Relaxed surfaces of Mg2As2O7 (C2)

Miller indices refer to the conventional cell with roughly a = 6.6 Å, b = 8.5 Å, c = 4.8 Å, beta = 103.6°. A slab's termination, or an adsorbate's site, needn't be the most stable one. Unless it was free, the lattice is the bulk crystal's, which may come from another functional.

A (110) slab (6 As, 6 Mg and 21 O atoms), relaxed in r2SCAN with the first 11 atoms held:
33
Lattice="4.7693 0 0 0.7717 5.3277 0 0 0 28.6846" pbc="T T F"
O 3.404 1.262 12.271
O 1.154 3.017 12.322
Mg 4.769 4.68 12.771
As 2.437 2.317 13.147
O 3.312 3.41 14.047
O 1.613 1.166 14.128
O 5.363 4.739 14.745
As 0.788 0.549 15.509
Mg 3.998 3.606 15.954
O 4.683 1.721 16.304
O 2.843 5.283 16.414
O 2.203 1.733 7.062
O 4.641 4.708 7.374
Mg 0.814 2.987 7.844
As 3.182 0.761 7.996
O 4.304 1.751 8.798
O 2.075 0.294 9.265
O 1.476 3.282 9.664
As 2.343 4.476 10.449
Mg 4.804 2.069 10.822
O 3.691 3.827 11.208
O 0.651 0.181 11.381
O 2.616 2.771 17.31
O 5.1 4.467 17.53
Mg 3.202 0.883 17.889
As 1.689 3.8 18.252
O 2.563 4.966 19.066
O 1.174 2.607 19.389
O 3.723 1.199 19.913
As 4.866 2.179 20.697
Mg 3.238 5.279 20.87
O 4.205 3.571 21.325
O 1.075 1.211 21.636

A (001) slab (12 As, 12 Mg and 42 O atoms), relaxed in r2SCAN with the first 26 atoms held:
66
Lattice="6.5667 0 0 0 8.5322 0 0 0 28.227" pbc="T T F"
Mg 2.162 1.641 11.796
Mg 5.446 2.688 11.796
Mg 5.446 5.907 11.796
Mg 2.162 6.954 11.796
O 0.241 1.458 12.736
O 3.524 5.724 12.736
O 3.371 2.941 12.793
O 0.088 7.207 12.793
O 2.51 0.023 13.067
O 5.793 4.289 13.067
As 6.513 0.089 13.659
As 3.23 4.355 13.659
O 4.885 0.422 14.113
O 1.602 4.688 14.113
As 3.257 0.089 14.568
As 6.541 4.355 14.568
O 0.694 0.023 15.16
O 3.978 4.289 15.16
O 6.4 2.941 15.434
O 3.116 7.207 15.434
O 2.963 1.458 15.491
O 6.246 5.724 15.491
Mg 1.041 1.641 16.431
Mg 4.325 2.688 16.431
Mg 4.325 5.907 16.431
Mg 1.041 6.954 16.431
O 1.404 1.415 7.966
O 1.397 7.126 8.019
O 4.441 5.705 8.24
O 4.586 2.865 8.271
Mg 6.234 6.431 8.263
O 0.381 4.435 8.422
O 3.57 0.024 8.494
Mg 6.332 2.11 8.579
As 1.844 0.017 8.738
As 4.305 4.281 9.076
O 5.959 0.043 9.162
O 2.765 4.135 9.855
As 1.078 4.316 9.93
As 4.478 0.033 9.956
O 1.841 0.026 10.455
O 0.697 2.784 10.578
O 5.149 4.325 10.55
O 4.232 7.176 10.845
O 4.229 1.411 10.88
O 0.85 5.693 10.864
O 2.258 5.677 17.347
O 5.638 1.427 17.363
O 2.255 2.91 17.382
O 5.79 7.05 17.649
O 1.339 0.059 17.677
O 4.646 4.292 17.772
As 5.409 0.05 18.297
As 2.009 4.299 18.271
O 3.722 8.401 18.372
O 0.528 4.31 19.065
As 2.182 0.015 19.151
As 4.644 4.283 19.489
Mg 0.155 6.376 19.648
O 2.917 4.29 19.733
O 6.106 0.169 19.805
O 2.046 1.439 19.987
Mg 0.253 2.165 19.964
O 1.901 7.131 19.956
O 5.09 2.86 20.208
O 5.083 5.681 20.261

A (010) slab (6 As, 6 Mg and 21 O atoms), relaxed in r2SCAN with the first 11 atoms held:
33
Lattice="4.7693 0 0 1.5434 6.3827 0 0 0 26.0719" pbc="T T F"
Mg 0.772 3.191 11.426
O 4.175 1.545 11.609
O 2.137 4.838 11.609
O 2.385 0 12.645
As 3.209 1.475 12.978
O 1.926 2.555 13.045
O 4.387 3.828 13.045
As 3.104 4.907 12.978
O 4.084 1.409 14.393
O 2.229 4.974 14.393
Mg 0.772 3.191 14.646
O 1.417 1.388 7.271
O 4.896 4.994 7.271
Mg 0 0 7.466
O 3.156 3.191 8.087
As 2.317 1.76 8.621
As 3.995 4.622 8.621
O 3.648 0.757 8.886
O 2.665 5.626 8.886
O 1.466 1.877 10.053
O 4.847 4.506 10.053
Mg 0 0 10.401
Mg 0 0 15.643
O 1.43 1.861 16.001
O 4.883 4.522 16.001
O 3.638 0.752 17.163
O 2.675 5.631 17.163
As 2.307 1.755 17.422
As 4.005 4.628 17.422
O 3.156 3.191 17.926
Mg 0 0 18.581
O 1.413 1.395 18.779
O 4.9 4.987 18.779

A (31-1) slab (10 As, 10 Mg and 35 O atoms), relaxed in r2SCAN with the first 22 atoms held:
55
Lattice="6.6607 0 0 -2.6024 9.4219 0 0 0 25.2803" pbc="T T F"
As 0.226 8.436 11.247
O 0.893 5.063 11.299
Mg 3.608 7.702 11.302
O 2.498 0.651 11.395
O 5.69 2.102 11.598
O -1.019 7.382 11.644
O 3.647 5.663 11.746
O 1.689 8.001 11.912
O 2.666 3.079 12.131
As 2.317 4.706 12.11
Mg -0.991 5.356 12.083
As 5.691 2.218 13.317
Mg 2.412 1.485 13.372
O 3.756 8.268 13.368
O 5.361 3.856 13.464
O 4.446 1.165 13.713
O 1.891 5.307 13.667
O -0.151 8.867 13.816
O 0.493 1.784 13.982
O -1.132 6.284 14.201
As -1.482 7.91 14.18
Mg 1.871 8.56 14.153
O 1.842 8.177 7.303
O -1.07 8.188 7.394
As 0.404 7.63 7.962
O 0.392 5.968 8.133
Mg 3.698 8.258 8.082
As 4.077 5.085 9.079
O 4.55 1.871 9.242
O 3.661 6.706 9.292
O 2.711 4.117 9.401
Mg 0.661 4.506 9.373
O 0.695 2.421 9.494
O 0.527 8.393 9.552
O 3.751 9.307 9.899
As 5.99 1.539 9.988
O 5.388 4.601 10.012
Mg 2.763 2.178 10.155
O 2.624 2.201 15.32
Mg 5.319 4.645 15.363
As 1.987 5.376 15.423
O 1.67 7.012 15.633
O -2.052 8.315 15.749
O 0.685 4.422 15.918
Mg 0.736 2.34 16.048
O 5.333 2.694 15.987
O 3.468 4.943 15.976
O 4.333 0.146 16.067
As 3.924 1.769 16.337
O 0.923 0.962 17.441
Mg 1.653 8.139 17.364
As -1.728 8.706 17.451
O 3.463 1.995 17.924
O -0.283 8.006 17.877
O 3.519 8.134 18.126
